Relaxed crystal structures

CsTh2Te6 (Amm2), relaxed in r2SCAN+rVV10:
{"group": "Amm2", "cell": {"a": 6.145, "b": 4.434, "c": 25.203}, "sites": [["Cs", "2a", 0, 0, 0], ["Th", "2a", 0, 0, 0.1852], ["Th", "2b", 0.5, 0, 0.8211], ["Te", "2a", 0, 0, 0.776], ["Te", "2b", 0.5, 0, 0.2303], ["Te", "4c", 0.2494, 0, 0.6142], ["Te", "4c", 0.2532, 0, 0.3917]]}

CuTh2Te6 (Pm), relaxed in r2SCAN+rVV10:
{"group": "Pm", "cell": {"a": 6.167, "b": 4.4, "c": 10.459, "beta": 98.32}, "sites": [["Cu", "1a", 0.125, 0, 0.974], ["Th", "1a", 0.2895, 0, 0.6791], ["Th", "1b", 0.7087, 0.5, 0.3479], ["Te", "1a", 0.7624, 0, 0.5708], ["Te", "1b", 0.2345, 0.5, 0.457], ["Te", "1a", 0.4209, 0, 0.1783], ["Te", "1a", 0.9072, 0, 0.1739], ["Te", "1b", 0.5652, 0.5, 0.8516], ["Te", "1b", 0.0578, 0.5, 0.8506]]}

LaTh2H6 (I4/mmm), relaxed in r2SCAN+rVV10:
{"group": "I4/mmm", "cell": {"a": 3.877, "c": 16.739}, "sites": [["La", "2a", 0, 0, 0], ["Th", "4e", 0, 0, 0.3324], ["H", "4d", 0, 0.5, 0.25], ["H", "8g", 0, 0.5, 0.0889]]}

YTh2H6 (I4/mmm), relaxed in r2SCAN+rVV10:
{"group": "I4/mmm", "cell": {"a": 3.756, "c": 16.493}, "sites": [["Y", "2a", 0, 0, 0], ["Th", "4e", 0, 0, 0.3373], ["H", "4d", 0, 0.5, 0.25], ["H", "8g", 0, 0.5, 0.078]]}

Th2ScH6 (I4/mmm), relaxed in r2SCAN+rVV10:
{"group": "I4/mmm", "cell": {"a": 3.636, "c": 16.364}, "sites": [["Sc", "2a", 0, 0, 0], ["Th", "4e", 0, 0, 0.3417], ["H", "4d", 0, 0.5, 0.25], ["H", "8g", 0, 0.5, 0.0695]]}

Th2ZrH6 (I4/mmm), relaxed in r2SCAN+rVV10:
{"group": "I4/mmm", "cell": {"a": 3.518, "c": 17.28}, "sites": [["Zr", "2a", 0, 0, 0], ["Th", "4e", 0, 0, 0.3411], ["H", "4d", 0, 0.5, 0.25], ["H", "8g", 0, 0.5, 0.0668]]}

Th2ScH6 (Immm), relaxed in r2SCAN+rVV10:
{"group": "Immm", "cell": {"a": 3.719, "b": 11.214, "c": 5.227}, "sites": [["Sc", "2a", 0, 0, 0], ["Th", "4g", 0, 0.3375, 0], ["H", "4j", 0.5, 0, 0.2211], ["H", "8l", 0, 0.1574, 0.2308]]}

CeTh2H6 (I4/mmm), relaxed in r2SCAN+rVV10:
{"group": "I4/mmm", "cell": {"a": 3.858, "c": 16.569}, "sites": [["Ce", "2a", 0, 0, 0], ["Th", "4e", 0, 0, 0.3337], ["H", "4d", 0, 0.5, 0.25], ["H", "8g", 0, 0.5, 0.0859]]}

ThAu2 (P6/mmm), relaxed in r2SCAN+rVV10:
{"group": "P6/mmm", "cell": {"a": 4.767, "c": 3.407}, "sites": [["Th", "1a", 0, 0, 0], ["Au", "2d", "1/3", "2/3", 0.5]]}

Th2MgH6 (I4/mmm), relaxed in r2SCAN+rVV10:
{"group": "I4/mmm", "cell": {"a": 3.627, "c": 16.363}, "sites": [["Mg", "2a", 0, 0, 0], ["Th", "4e", 0, 0, 0.3412], ["H", "4d", 0, 0.5, 0.25], ["H", "8g", 0, 0.5, 0.0707]]}

Th2ScH6 (P-3m1), relaxed in r2SCAN+rVV10:
{"group": "P-3m1", "cell": {"a": 3.677, "c": 9.346}, "sites": [["Sc", "1a", 0, 0, 0], ["Th", "2d", "1/3", "2/3", 0.3207], ["H", "2c", 0, 0, 0.22], ["H", "2d", "1/3", "2/3", 0.0702], ["H", "2d", "1/3", "2/3", 0.5768]]}

LaTh2H6 (P-3m1), relaxed in r2SCAN+rVV10:
{"group": "P-3m1", "cell": {"a": 3.892, "c": 9.592}, "sites": [["La", "1a", 0, 0, 0], ["Th", "2d", "1/3", "2/3", 0.3338], ["H", "2c", 0, 0, 0.2569], ["H", "2d", "1/3", "2/3", 0.0927], ["H", "2d", "1/3", "2/3", 0.5834]]}

AcTh2H6 (I4/mmm), relaxed in r2SCAN+rVV10:
{"group": "I4/mmm", "cell": {"a": 3.917, "c": 17.106}, "sites": [["Ac", "2a", 0, 0, 0], ["Th", "4e", 0, 0, 0.3296], ["H", "4d", 0, 0.5, 0.25], ["H", "8g", 0, 0.5, 0.0948]]}

LuTh2H6 (I4/mmm), relaxed in r2SCAN+rVV10:
{"group": "I4/mmm", "cell": {"a": 3.683, "c": 16.524}, "sites": [["Lu", "2a", 0, 0, 0], ["Th", "4e", 0, 0, 0.3395], ["H", "4d", 0, 0.5, 0.25], ["H", "8g", 0, 0.5, 0.0733]]}
